Relaxed structures from a DFT study of these cases:
- an O vacancy with 2 N in place of 2 O beside it near the interface of amorphous Al2O3 on bixbyite In2O3(001)
- an O vacancy near the interface of amorphous Al2O3 on bixbyite In2O3(001)

They can include metastable forms and reference structures, such as a clean host or a free molecule. Learned potentials proposed many of the starting structures, and made any amorphous part.

A periodic cell (Al44In48N2O135, charge +1, net moment 1 μB), relaxed in r2SCAN:
229
Lattice="10.1571 0 0 0 10.1571 0 0 0 26.5713" pbc="T T T"
O 1.591 1.097 0.014
O 9.594 3.217 0.01
O 6.572 4.019 0.15
O 1.987 4.562 0.219
O 3.879 9.425 0.345
In 2.653 7.74 0.948
In 0.11 4.961 1.05
In 0.218 9.815 1.099
In 7.891 2.688 1.17
In 2.719 2.817 1.21
In 5.308 5.412 1.179
In 7.612 7.723 1.154
In 5.271 0.54 1.281
O 9.312 1.231 2.115
O 1.19 6.432 2.144
O 6.317 9.078 2.139
O 4.212 4.022 2.237
O 3.999 6.775 2.304
O 1.722 9.144 2.431
O 3.651 1.334 2.55
O 8.768 4.145 2.498
O 6.764 6.308 2.504
O 9.073 8.643 2.48
O 6.5 1.72 2.646
O 1.378 3.632 2.658
In 7.825 0.109 3.341
In 2.658 5.239 3.311
In 9.986 2.683 3.689
In 0.481 7.749 3.665
In 5.507 7.737 3.655
In 4.91 2.671 3.769
In 2.658 0.15 3.995
In 7.78 5.22 4.052
O 1.345 1.704 4.839
O 6.435 3.673 4.84
O 9.097 6.805 4.813
O 4.001 8.711 4.759
O 8.74 1.268 4.88
O 3.649 4.137 4.914
O 1.73 6.347 4.888
O 6.781 9.181 4.863
O 6.309 6.433 5.236
O 1.246 9.108 5.224
O 4.092 1.329 5.29
O 9.198 4.028 5.273
In 0.145 0.494 6.227
In 2.678 2.705 6.229
In 7.768 2.692 6.234
In 5.21 4.898 6.241
In 0.148 5.583 6.226
In 2.668 7.774 6.219
In 7.745 7.776 6.212
In 5.225 9.958 6.209
O 6.327 1.357 7.203
O 1.258 4.05 7.216
O 4.097 6.44 7.218
O 9.171 9.122 7.189
O 1.704 1.286 7.59
O 6.785 4.124 7.577
O 8.718 6.361 7.567
O 6.407 8.743 7.643
O 3.638 9.203 7.554
O 9.1 1.728 7.657
O 4.011 3.666 7.686
O 1.329 6.819 7.659
In 7.741 0.17 8.417
In 2.674 5.248 8.437
In 0.478 2.711 8.759
In 5.563 2.71 8.78
In 4.859 7.797 8.761
In 9.935 7.79 8.758
In 2.674 0.172 9.099
In 7.748 5.255 9.097
O 4.01 1.74 9.934
O 9.094 3.673 9.883
O 6.401 6.835 9.89
O 1.319 8.765 9.892
O 6.786 1.299 9.978
O 1.69 4.146 9.991
O 3.628 6.385 9.99
O 8.707 9.219 9.954
O 6.343 4.082 10.335
O 9.166 6.453 10.344
O 4.083 9.16 10.333
O 1.239 1.371 10.356
In 5.194 0.538 11.329
In 2.657 2.702 11.312
In 7.759 2.75 11.305
In 0.101 4.893 11.299
In 5.235 5.631 11.309
In 2.673 7.828 11.291
In 7.722 7.789 11.306
In 0.11 10 11.285
O 4.106 4.066 12.179
O 1.215 6.44 12.32
O 6.292 9.14 12.251
O 9.179 1.395 12.363
O 6.413 1.817 12.694
O 1.326 3.654 12.743
O 8.708 4.197 12.668
O 6.757 6.382 12.724
O 3.998 6.909 12.741
O 9.097 8.774 12.656
O 1.668 9.186 12.671
O 3.602 1.333 12.813
In 7.707 0.144 13.411
In 2.681 5.295 13.382
In 4.804 2.803 13.836
In 0.403 7.73 13.794
In 10.003 2.708 13.883
In 5.515 7.761 13.952
In 2.595 0.057 14.233
In 7.804 5.312 14.288
O 3.684 4.239 14.818
O 8.869 7.048 14.884
O 6.912 9.055 14.924
O 4.303 9.291 14.916
O 1.193 1.393 15.109
O 8.821 0.905 15.183
O 1.989 6.272 15.242
N 6.04 1.834 15.288
O 6.043 6.017 15.421
N 8.867 3.697 15.472
O 1.109 8.854 15.477
Al 7.793 2.181 15.883
Al 8.036 8.232 15.926
Al 4.987 0.372 16.008
Al 0.105 0.165 16.083
Al 3.022 4.939 16.296
O 3.533 1.327 16.381
O 1.549 3.828 16.393
Al 10.081 4.45 16.691
Al 1.516 7.229 16.698
Al 2 2.095 16.755
O 9.148 9.164 16.974
Al 5.929 5.458 17.106
O 10.092 6.224 17.1
O 4.615 4.21 17.211
O 7.297 7.495 17.35
O 5.83 9.928 17.415
O 7.605 4.921 17.548
O 0.704 1.087 17.56
O 7.506 2.047 17.621
O 2.845 6.207 17.603
Al 8.522 6.347 17.978
O 1.323 8.472 18.032
Al 5.955 8.326 18.393
O 2.393 2.864 18.549
O 9.77 3.966 18.467
Al 9.794 8.637 18.535
Al 4.155 3.232 18.623
Al 7.995 3.472 18.553
Al 6.558 0.829 18.691
O 5.606 6.347 18.674
O 4.193 8.321 18.787
Al 3.787 6.483 19.235
Al 2.597 8.8 19.224
Al 0.835 0.934 19.349
O 4.959 1.744 19.334
O 9.07 7.23 19.412
Al 1.117 3.701 19.529
O 6.92 9.357 19.519
O 6.688 3.828 19.631
O 2.45 0.307 19.758
O 4.14 4.571 19.791
O 9.762 9.848 19.764
O 7.628 1.468 20.072
O 2.271 7.327 20.124
O 0.298 2.313 20.302
Al 5.875 5.317 20.438
O 1.808 4.801 20.694
Al 3.956 1.002 20.77
Al 8.177 9.994 20.754
Al 6.477 2.605 20.952
O 4.59 6.583 20.997
Al 8.571 6.97 21.17
O 7.317 5.854 21.25
Al 1.57 6.405 21.444
O 3.1 2.417 21.544
Al 3.653 4.162 21.541
O 5.562 1.256 21.765
Al 9.36 2.381 21.751
O 5.473 4.019 21.814
O 7.898 8.505 21.825
O 3.752 9.543 21.767
O 7.806 3.098 22.047
O 10.014 6.269 21.954
O 9.112 0.661 22.133
Al 4.073 7.779 22.156
O 0.259 3.468 22.665
O 2.444 7.311 22.735
O 1.474 0.968 22.965
Al 1.932 2.826 22.989
O 2.881 4.45 23.115
Al 2.932 0.014 23.197
Al 6.866 4.167 23.163
Al 10.152 0.09 23.447
Al 9.95 5.068 23.371
Al 6.946 8.354 23.37
Al 5.707 1.186 23.517
O 5.233 7.808 23.505
O 0.14 8.571 23.931
O 6.894 10.059 24.024
O 4.083 0.949 24.136
O 8.409 4.735 24.096
O 6.127 5.463 24.091
O 6.166 2.741 24.186
O 7.982 7.415 24.408
O 0.911 5.879 24.486
Al 1.785 7.652 24.479
O 2.535 9.302 24.619
O 9.493 1.046 24.837
O 1.743 3.016 24.752
Al 4.869 6.397 24.895
Al 2.462 4.809 25.061
Al 7.501 5.847 25.232
O 3.165 6.772 25.34
Al 7.921 0.362 25.429
Al 9.476 7.797 25.4
O 4.264 4.616 25.574
Al 0.479 2.208 25.652
Al 5.341 3.21 25.69
Al 3.216 0.431 25.767
O 6.08 6.757 26.263
O 0.906 8.062 26.305
O 8.619 9.149 26.329
O 6.915 1.206 26.529
O 4.234 1.963 26.459
O 8.821 6.349 26.507

A periodic cell (Al44In48N2O135, charge +1, net moment 1 μB), relaxed in r2SCAN:
229
Lattice="10.1571 0 0 0 10.1571 0 0 0 26.5713" pbc="T T T"
O 6.516 4.065 0.11
O 1.985 4.525 0.293
O 3.898 9.494 0.339
In 2.696 7.794 0.957
In 7.895 2.72 1.116
In 0.101 4.98 1.091
In 7.619 7.774 1.147
In 0.229 9.854 1.068
In 5.309 0.591 1.245
In 2.724 2.793 1.251
In 5.364 5.452 1.261
O 9.329 1.262 2.087
O 1.217 6.457 2.137
O 6.322 9.114 2.132
O 4.223 4.046 2.23
O 4.022 6.808 2.337
O 1.735 9.186 2.409
O 3.681 1.346 2.548
O 8.755 4.153 2.48
O 6.81 6.355 2.525
O 9.09 8.679 2.466
O 6.521 1.76 2.621
O 1.385 3.647 2.689
In 7.837 0.137 3.32
In 2.673 5.258 3.313
In 0.491 7.773 3.648
In 9.989 2.684 3.683
In 5.532 7.773 3.668
In 4.932 2.686 3.765
In 2.678 0.161 3.992
In 7.8 5.233 4.06
O 1.359 1.704 4.829
O 6.454 3.686 4.83
O 9.116 6.817 4.796
O 4.014 8.731 4.76
O 8.752 1.276 4.864
O 3.667 4.145 4.906
O 1.74 6.362 4.878
O 6.802 9.201 4.854
O 6.325 6.445 5.236
O 1.262 9.113 5.207
O 4.112 1.341 5.279
O 9.213 4.034 5.259
In 0.161 0.494 6.213
In 2.693 2.707 6.218
In 7.783 2.696 6.225
In 5.228 4.903 6.237
In 0.167 5.588 6.211
In 2.681 7.779 6.21
In 7.763 7.782 6.203
In 5.238 9.968 6.207
O 6.344 1.361 7.191
O 1.272 4.047 7.198
O 4.106 6.441 7.199
O 9.192 9.118 7.173
O 8.736 6.356 7.542
O 3.65 9.204 7.547
O 1.725 1.278 7.578
O 9.117 1.719 7.633
O 6.798 4.118 7.559
O 1.349 6.817 7.646
O 6.42 8.751 7.627
O 4.028 3.663 7.673
In 7.759 0.166 8.399
In 2.689 5.24 8.419
In 0.5 2.694 8.741
In 4.87 7.792 8.744
In 9.956 7.783 8.741
In 5.572 2.697 8.769
In 2.683 0.159 9.098
In 7.773 5.235 9.076
O 9.11 3.643 9.846
O 6.416 6.811 9.824
O 4.02 1.726 9.925
O 1.332 8.751 9.89
O 8.729 9.216 9.931
O 6.791 1.271 9.964
O 1.722 4.118 9.969
O 3.639 6.369 9.969
O 1.242 1.351 10.348
O 6.364 4.048 10.313
O 9.196 6.434 10.306
O 4.093 9.141 10.328
In 7.736 7.783 11.242
In 5.197 0.526 11.33
In 2.667 2.672 11.314
In 7.781 2.694 11.28
In 0.135 4.869 11.254
In 5.244 5.594 11.261
In 2.68 7.805 11.285
In 0.124 9.982 11.296
O 4.131 4.034 12.192
O 6.306 9.128 12.227
O 1.231 6.405 12.307
O 9.182 1.354 12.391
O 8.753 4.141 12.577
O 6.791 6.373 12.584
O 9.098 8.738 12.63
O 6.425 1.792 12.701
O 1.33 3.624 12.723
O 4.005 6.861 12.705
O 1.671 9.147 12.681
O 3.592 1.286 12.799
In 7.715 0.087 13.438
In 2.7 5.255 13.37
In 4.783 2.742 13.849
In 0.389 7.689 13.773
In 10.016 2.69 13.899
In 5.532 7.745 13.852
In 7.826 5.237 14.102
In 2.574 0.028 14.257
O 3.539 4.075 14.838
O 8.858 6.924 14.81
O 6.938 8.925 14.914
O 4.292 9.213 14.88
O 1.099 1.312 15.083
O 5.991 5.814 15.07
O 2.009 6.242 15.23
O 8.751 0.802 15.252
N 5.986 1.726 15.297
N 8.764 3.656 15.414
O 1.032 8.775 15.497
Al 7.738 2.121 15.858
Al 8.004 8.017 15.932
Al 4.921 0.275 16.02
Al 0.008 0.035 16.128
O 3.44 1.244 16.266
O 1.349 3.787 16.331
Al 2.845 4.865 16.258
Al 1.904 2.047 16.675
Al 9.893 4.541 16.691
Al 5.987 5.35 16.719
Al 1.419 7.144 16.694
O 9.055 8.951 17.04
O 4.654 4.282 17.148
O 10.006 6.283 17.127
O 6.897 7.289 17.168
O 0.674 0.987 17.541
O 7.512 4.836 17.487
O 5.64 9.844 17.51
O 7.4 1.994 17.596
O 2.636 6.007 17.645
O 1.366 8.363 18.066
O 2.441 2.841 18.379
O 9.693 3.841 18.389
Al 7.812 6.319 18.418
Al 4.187 3.216 18.515
Al 7.96 3.387 18.526
Al 5.849 8.232 18.531
Al 9.818 8.3 18.538
Al 6.524 0.772 18.684
O 4.132 7.888 18.843
Al 0.817 0.751 19.311
O 4.991 1.774 19.313
Al 1.085 3.617 19.326
O 6.319 6.552 19.333
Al 2.626 8.668 19.29
Al 3.207 6.113 19.384
O 8.963 7.053 19.533
O 6.885 9.337 19.518
O 2.506 0.232 19.704
O 6.849 3.884 19.745
O 4.236 4.54 19.681
O 9.759 9.645 19.701
O 7.676 1.429 20.049
O 0.367 2.216 20.217
O 1.804 4.955 20.192
O 2.169 7.351 20.349
Al 5.959 5.352 20.606
Al 8.209 9.881 20.709
Al 3.962 1.004 20.752
Al 6.513 2.568 20.957
O 4.371 6.278 21.213
Al 8.585 6.833 21.343
O 3.135 2.471 21.501
Al 3.767 4.217 21.459
Al 9.332 2.296 21.628
O 5.561 1.224 21.731
O 7.338 5.694 21.727
Al 1.675 6.176 21.669
O 5.49 3.953 21.822
O 7.876 8.417 21.829
O 3.764 9.508 21.762
O 10.07 6.146 22.047
O 9.167 0.572 22.059
O 7.808 2.981 22.099
Al 4.01 7.722 22.189
O 0.19 3.42 22.548
O 2.519 4.684 22.633
Al 1.87 2.871 22.825
O 1.51 0.988 22.928
O 2.433 7.351 22.884
Al 6.967 4.256 23.101
Al 2.957 0.009 23.194
Al 0.031 0.092 23.42
Al 9.98 4.974 23.445
Al 6.938 8.326 23.388
Al 5.745 1.204 23.49
O 5.222 7.771 23.508
O 0.129 8.581 23.952
O 6.915 10.051 24.001
O 4.12 0.95 24.114
O 6.191 2.751 24.161
O 8.449 4.689 24.186
O 6.145 5.424 24.164
O 7.968 7.391 24.442
O 1.716 3.168 24.607
O 0.9 5.876 24.578
Al 1.782 7.724 24.559
O 2.511 9.378 24.653
O 9.528 1.081 24.794
Al 4.851 6.387 24.896
Al 2.36 4.891 25.196
O 4.138 4.609 25.298
Al 7.499 5.808 25.286
Al 7.954 0.389 25.387
Al 9.463 7.8 25.405
O 3.158 6.831 25.474
Al 0.509 2.281 25.583
Al 5.298 3.292 25.58
Al 3.251 0.499 25.75
O 6.042 6.758 26.294
O 0.898 8.096 26.323
O 8.628 9.176 26.31
O 4.248 2.032 26.431
O 1.622 1.192 26.534
O 6.963 1.212 26.517
O 8.814 6.364 26.548
O 9.619 3.256 26.554

A periodic cell (Al44In48N2O135, charge +2), relaxed in r2SCAN:
229
Lattice="10.1571 0 0 0 10.1571 0 0 0 26.5713" pbc="T T T"
O 6.491 4.047 0.137
O 2.005 4.564 0.328
O 3.889 9.504 0.353
In 2.681 7.807 0.96
In 7.892 2.731 1.136
In 0.095 4.996 1.104
In 0.231 9.875 1.088
In 5.356 5.462 1.25
In 7.628 7.779 1.161
In 5.301 0.592 1.27
In 2.718 2.801 1.273
O 9.319 1.275 2.116
O 1.202 6.467 2.156
O 6.321 9.114 2.154
O 4.224 4.056 2.256
O 4.015 6.815 2.33
O 1.728 9.193 2.437
O 8.751 4.159 2.505
O 6.802 6.356 2.535
O 9.084 8.69 2.491
O 3.674 1.349 2.579
O 6.517 1.76 2.647
O 1.377 3.647 2.711
In 7.826 0.138 3.346
In 2.67 5.261 3.32
In 9.982 2.683 3.71
In 0.48 7.774 3.668
In 5.523 7.768 3.679
In 4.925 2.684 3.786
In 2.675 0.153 4.019
In 7.782 5.223 4.081
O 9.106 6.808 4.822
O 4.009 8.717 4.79
O 8.737 1.267 4.91
O 1.347 1.691 4.86
O 6.446 3.661 4.886
O 3.656 4.134 4.936
O 1.733 6.348 4.896
O 6.789 9.198 4.894
O 1.253 9.1 5.241
O 4.122 1.329 5.322
O 9.191 4.018 5.295
O 6.31 6.429 5.259
In 0.143 0.474 6.241
In 2.686 2.692 6.239
In 0.157 5.571 6.223
In 2.674 7.759 6.227
In 7.75 7.77 6.225
In 7.771 2.673 6.277
In 5.215 4.881 6.266
In 5.233 9.948 6.251
O 1.255 4.026 7.226
O 4.096 6.415 7.232
O 9.17 9.107 7.217
O 6.331 1.327 7.325
O 1.711 1.259 7.605
O 6.77 4.084 7.626
O 8.714 6.332 7.569
O 3.651 9.17 7.581
O 9.09 1.692 7.7
O 4.012 3.634 7.722
O 1.335 6.794 7.666
O 6.416 8.72 7.688
In 2.67 5.217 8.437
In 7.742 0.141 8.483
In 9.935 7.756 8.748
In 0.493 2.674 8.766
In 5.549 2.679 8.846
In 4.866 7.744 8.776
In 2.684 0.136 9.105
In 7.755 5.213 9.104
O 9.098 3.626 9.883
O 6.387 6.75 9.911
O 1.325 8.725 9.887
O 4.032 1.671 9.98
O 1.702 4.101 10.003
O 3.628 6.317 10.004
O 8.707 9.178 9.981
O 6.77 1.243 10.207
O 9.168 6.408 10.329
O 1.262 1.331 10.376
O 6.352 4.003 10.408
O 4.084 9.097 10.357
In 2.681 2.668 11.318
In 7.807 2.715 11.347
In 0.112 4.856 11.277
In 5.208 5.538 11.341
In 7.722 7.712 11.288
In 2.661 7.771 11.284
In 0.149 9.937 11.283
In 5.15 0.427 11.422
O 4.091 3.977 12.289
O 1.188 6.406 12.295
O 6.328 9.065 12.295
O 9.192 1.328 12.352
O 8.72 4.159 12.642
O 9.159 8.646 12.633
O 6.755 6.32 12.727
O 3.989 6.846 12.716
O 1.674 9.121 12.696
O 3.631 1.257 12.825
O 1.351 3.61 12.766
O 6.561 1.611 13.289
In 2.631 5.303 13.374
In 7.865 10.097 13.434
In 10.011 2.664 13.859
In 0.442 7.648 13.872
In 5.506 7.643 13.954
In 4.405 2.748 14.157
In 7.803 5.297 14.288
In 2.584 10.139 14.27
N 6.167 1.785 14.78
O 4.285 9.146 14.839
O 3.714 4.487 14.878
O 8.791 7.102 14.886
O 6.811 9.115 15.032
O 1.18 1.376 15.082
O 8.832 0.863 15.197
O 1.804 6.309 15.209
N 8.84 3.684 15.39
O 6.063 6.04 15.436
O 1.117 8.861 15.533
Al 5.267 0.181 15.709
Al 7.761 2.184 15.748
O 3.65 1.419 15.952
Al 7.986 8.241 15.983
Al 0.105 0.146 16.106
O 1.531 3.813 16.338
Al 2.968 4.959 16.372
Al 10.028 4.409 16.633
Al 2.06 2.065 16.671
Al 1.465 7.224 16.746
O 9.141 9.149 17
Al 5.91 5.46 17.114
O 10.045 6.169 17.12
O 4.585 4.214 17.224
O 5.775 9.939 17.341
O 7.271 2.079 17.439
O 7.27 7.5 17.399
O 0.811 1.019 17.533
O 7.577 4.903 17.533
O 2.836 6.253 17.583
Al 8.489 6.318 18.015
O 1.297 8.404 18.132
O 9.671 3.722 18.282
O 2.423 2.813 18.435
Al 5.919 8.348 18.394
Al 7.896 3.376 18.494
Al 6.47 0.86 18.61
Al 4.144 3.263 18.649
Al 9.765 8.606 18.57
O 5.593 6.328 18.688
O 4.179 8.322 18.774
Al 0.86 0.89 19.334
O 4.921 1.745 19.308
Al 1.015 3.652 19.322
Al 3.793 6.484 19.284
Al 2.593 8.752 19.305
O 9.03 7.221 19.435
O 6.85 9.439 19.5
O 6.609 3.857 19.589
O 9.733 9.86 19.744
O 2.463 0.283 19.781
O 4.033 4.596 19.822
O 7.655 1.569 19.907
O 1.369 5.005 20.21
O 0.351 2.285 20.266
O 2.423 7.315 20.286
Al 5.957 5.392 20.455
Al 8.149 10.023 20.713
Al 3.989 0.975 20.765
Al 6.515 2.631 20.92
O 4.727 6.632 21.01
Al 8.655 6.963 21.225
O 7.421 5.805 21.295
Al 3.808 4.092 21.52
Al 1.67 6.177 21.519
O 3.176 2.413 21.584
O 5.632 1.268 21.723
Al 9.372 2.409 21.679
O 5.533 4.047 21.82
O 7.893 8.513 21.794
O 3.782 9.584 21.789
O 7.822 3.109 22.01
O 9.092 0.695 22.084
O 10.079 6.313 22.065
Al 4.056 7.794 22.141
O 2.564 4.717 22.547
O 0.198 3.506 22.627
O 2.476 7.346 22.808
Al 1.865 2.924 22.863
O 1.469 1.044 22.955
Al 2.939 0.084 23.197
Al 6.94 4.209 23.159
Al 10.142 0.15 23.42
Al 9.976 5.106 23.414
Al 6.949 8.377 23.357
Al 5.746 1.218 23.493
O 5.23 7.834 23.514
O 0.149 8.643 23.948
O 6.921 10.09 24.009
O 4.118 1.008 24.121
O 8.439 4.756 24.138
O 6.164 5.502 24.082
O 6.196 2.778 24.162
O 7.995 7.46 24.413
Al 1.81 7.737 24.486
O 1.761 3.214 24.637
O 0.924 5.925 24.571
O 2.544 9.388 24.631
O 9.508 1.129 24.809
Al 4.863 6.431 24.864
Al 2.385 4.946 25.237
Al 7.509 5.898 25.235
O 4.171 4.631 25.29
Al 7.948 0.414 25.41
O 3.163 6.84 25.449
Al 9.489 7.857 25.406
Al 0.518 2.32 25.584
Al 5.285 3.279 25.613
Al 3.246 0.505 25.758
O 6.061 6.762 26.269
O 0.91 8.144 26.331
O 8.63 9.206 26.329
O 1.617 1.213 26.537
O 6.941 1.235 26.528
O 4.236 2.034 26.456
O 8.821 6.401 26.526
O 9.619 3.284 26.564

A periodic cell (Al44In48N2O135, charge +2), relaxed in r2SCAN:
229
Lattice="10.1571 0 0 0 10.1571 0 0 0 26.5713" pbc="T T T"
O 6.641 4.098 0.051
O 2.099 4.507 0.145
O 3.892 9.36 0.321
In 2.632 7.723 0.947
In 0.15 4.946 1.021
In 7.924 2.695 1.145
In 0.199 9.773 1.064
In 2.742 2.74 1.198
In 5.303 5.412 1.201
In 7.611 7.713 1.175
In 5.277 0.508 1.271
O 9.326 1.227 2.066
O 1.207 6.404 2.11
O 6.328 9.079 2.14
O 4.234 3.981 2.19
O 3.994 6.764 2.312
O 1.726 9.136 2.403
O 3.682 1.307 2.541
O 8.794 4.15 2.462
O 6.762 6.297 2.502
O 9.085 8.639 2.469
O 6.524 1.733 2.599
O 1.393 3.635 2.577
In 7.851 0.127 3.33
In 2.682 5.23 3.303
In 10.013 2.693 3.662
In 5.524 7.748 3.667
In 0.511 7.76 3.654
In 4.957 2.677 3.757
In 2.681 0.158 3.988
In 7.825 5.242 4.041
O 4.033 8.745 4.744
O 8.779 1.3 4.848
O 1.391 1.746 4.802
O 6.478 3.7 4.813
O 9.132 6.831 4.79
O 6.812 9.212 4.846
O 3.697 4.162 4.874
O 1.768 6.379 4.857
O 9.255 4.061 5.237
O 6.362 6.468 5.223
O 1.278 9.139 5.203
O 4.13 1.36 5.268
In 0.195 0.543 6.21
In 2.731 2.747 6.213
In 7.822 2.739 6.217
In 5.26 4.943 6.221
In 0.194 5.621 6.215
In 2.716 7.817 6.208
In 7.792 7.822 6.202
In 5.274 10.011 6.202
O 6.38 1.418 7.182
O 1.326 4.104 7.188
O 4.159 6.501 7.194
O 9.219 9.176 7.162
O 6.855 4.192 7.547
O 8.785 6.422 7.541
O 3.689 9.262 7.538
O 1.762 1.335 7.559
O 9.164 1.785 7.627
O 4.077 3.729 7.645
O 1.388 6.87 7.635
O 6.464 8.811 7.625
In 7.799 0.237 8.399
In 2.753 5.319 8.418
In 0.55 2.77 8.735
In 10.013 7.869 8.73
In 5.641 2.802 8.758
In 4.916 7.879 8.753
In 2.749 0.255 9.088
In 7.822 5.326 9.077
O 9.181 3.751 9.841
O 6.487 6.926 9.846
O 6.864 1.398 9.949
O 4.077 1.853 9.892
O 1.391 8.847 9.867
O 8.803 9.319 9.929
O 1.777 4.222 9.952
O 3.7 6.481 9.977
O 1.323 1.458 10.335
O 6.432 4.169 10.328
O 9.257 6.531 10.304
O 4.157 9.265 10.333
In 5.248 0.703 11.309
In 2.742 2.81 11.303
In 7.871 2.81 11.267
In 0.214 4.984 11.251
In 5.333 5.749 11.29
In 2.725 7.926 11.276
In 7.831 7.89 11.25
In 0.208 10.088 11.287
O 6.42 9.332 12.135
O 4.177 4.228 12.154
O 1.296 6.533 12.311
O 9.29 1.482 12.38
O 8.839 4.251 12.594
O 9.19 8.84 12.64
O 6.531 1.935 12.7
O 1.397 3.753 12.704
O 6.825 6.585 12.667
O 4.052 7.049 12.744
O 1.754 9.296 12.673
O 3.712 1.507 12.778
In 7.832 0.237 13.408
In 2.761 5.384 13.391
In 5.529 8.141 13.69
In 5.017 3.029 13.773
In 0.463 7.792 13.807
In 10.131 2.808 13.912
In 7.921 5.322 14.103
In 2.635 0.256 14.212
O 3.522 4.115 14.816
O 6.042 4.921 14.798
O 7.026 9.017 14.81
O 4.461 9.677 14.798
O 8.917 6.972 14.877
O 1.172 1.444 15.132
O 8.839 0.851 15.23
O 2.057 6.305 15.229
N 8.983 3.725 15.525
O 1.177 8.885 15.468
N 6.088 2.256 15.594
Al 8.002 8.114 15.904
Al 4.979 0.734 16.035
Al 7.928 2.162 15.954
Al 0.072 0.052 16.146
Al 5.934 4.038 16.297
Al 2.974 4.913 16.31
O 3.437 1.422 16.476
O 1.469 3.903 16.501
Al 1.628 7.267 16.69
Al 1.871 2.132 16.812
Al 10.053 4.684 16.824
O 9.104 8.975 16.963
O 6.842 7.501 17.12
O 4.446 4.061 17.2
O 0.07 6.433 17.23
O 7.305 4.691 17.385
O 5.753 10.106 17.391
O 0.611 1.032 17.562
O 2.951 6.211 17.585
O 7.681 1.974 17.72
O 1.345 8.474 18.016
Al 7.263 6.231 18.256
Al 5.81 8.52 18.261
Al 9.758 8.025 18.372
O 9.727 4.015 18.518
O 2.293 2.792 18.587
Al 4.023 3.133 18.63
Al 8.024 3.479 18.565
Al 6.607 0.843 18.713
O 4.168 8.229 18.811
Al 3.831 6.377 19.241
O 5.803 6.362 19.164
Al 0.672 0.646 19.311
O 8.578 6.878 19.344
Al 2.554 8.709 19.251
O 4.978 1.77 19.392
O 6.848 9.332 19.437
Al 1.011 3.551 19.568
O 4.122 4.503 19.74
O 9.684 9.426 19.658
O 2.379 0.221 19.77
O 6.844 3.842 19.774
O 2.227 7.215 20.115
O 7.621 1.344 20.168
O 0.176 2.107 20.238
Al 5.81 5.207 20.605
O 1.749 4.682 20.706
Al 8.165 9.778 20.669
Al 3.87 0.944 20.774
Al 6.402 2.489 20.963
O 4.37 6.319 21.193
Al 8.382 6.747 21.181
Al 1.482 6.305 21.425
O 3.011 2.37 21.52
Al 3.544 4.162 21.496
Al 9.213 2.197 21.677
O 7.146 5.661 21.728
O 5.459 1.143 21.766
O 5.356 3.866 21.816
O 7.765 8.334 21.77
O 3.671 9.434 21.77
O 9.903 6.134 21.902
O 9.093 0.457 22.08
O 7.702 2.929 22.127
Al 3.933 7.681 22.182
O 0.133 3.333 22.608
O 2.29 7.257 22.742
Al 1.832 2.741 22.921
O 1.428 0.876 22.971
Al 6.797 4.17 23.085
O 2.785 4.397 23.094
Al 2.881 10.084 23.202
Al 9.835 4.94 23.346
Al 6.911 8.279 23.357
Al 10.108 10.148 23.431
Al 5.663 1.123 23.499
O 5.17 7.764 23.506
O 0.033 8.473 23.947
O 6.858 9.986 24.017
O 4.051 0.837 24.147
O 8.286 4.67 24.121
O 6.112 2.677 24.164
O 5.906 5.309 24.233
O 0.813 5.761 24.471
O 7.844 7.286 24.451
Al 1.677 7.576 24.482
O 2.467 9.216 24.63
O 1.692 2.95 24.695
O 9.465 0.981 24.825
Al 2.408 4.734 24.916
Al 4.841 6.579 24.892
O 3.114 6.68 25.283
Al 7.881 0.33 25.404
Al 7.402 5.669 25.365
Al 9.367 7.707 25.395
Al 0.468 2.134 25.613
O 4.204 4.468 25.6
Al 3.202 0.354 25.748
Al 5.398 3.106 25.698
O 5.994 6.769 26.297
O 0.844 7.964 26.296
O 8.558 9.106 26.316
O 6.903 1.26 26.482
O 4.25 1.896 26.461
O 8.766 6.284 26.543
O 1.592 1.047 26.564
O 9.652 3.216 26.553
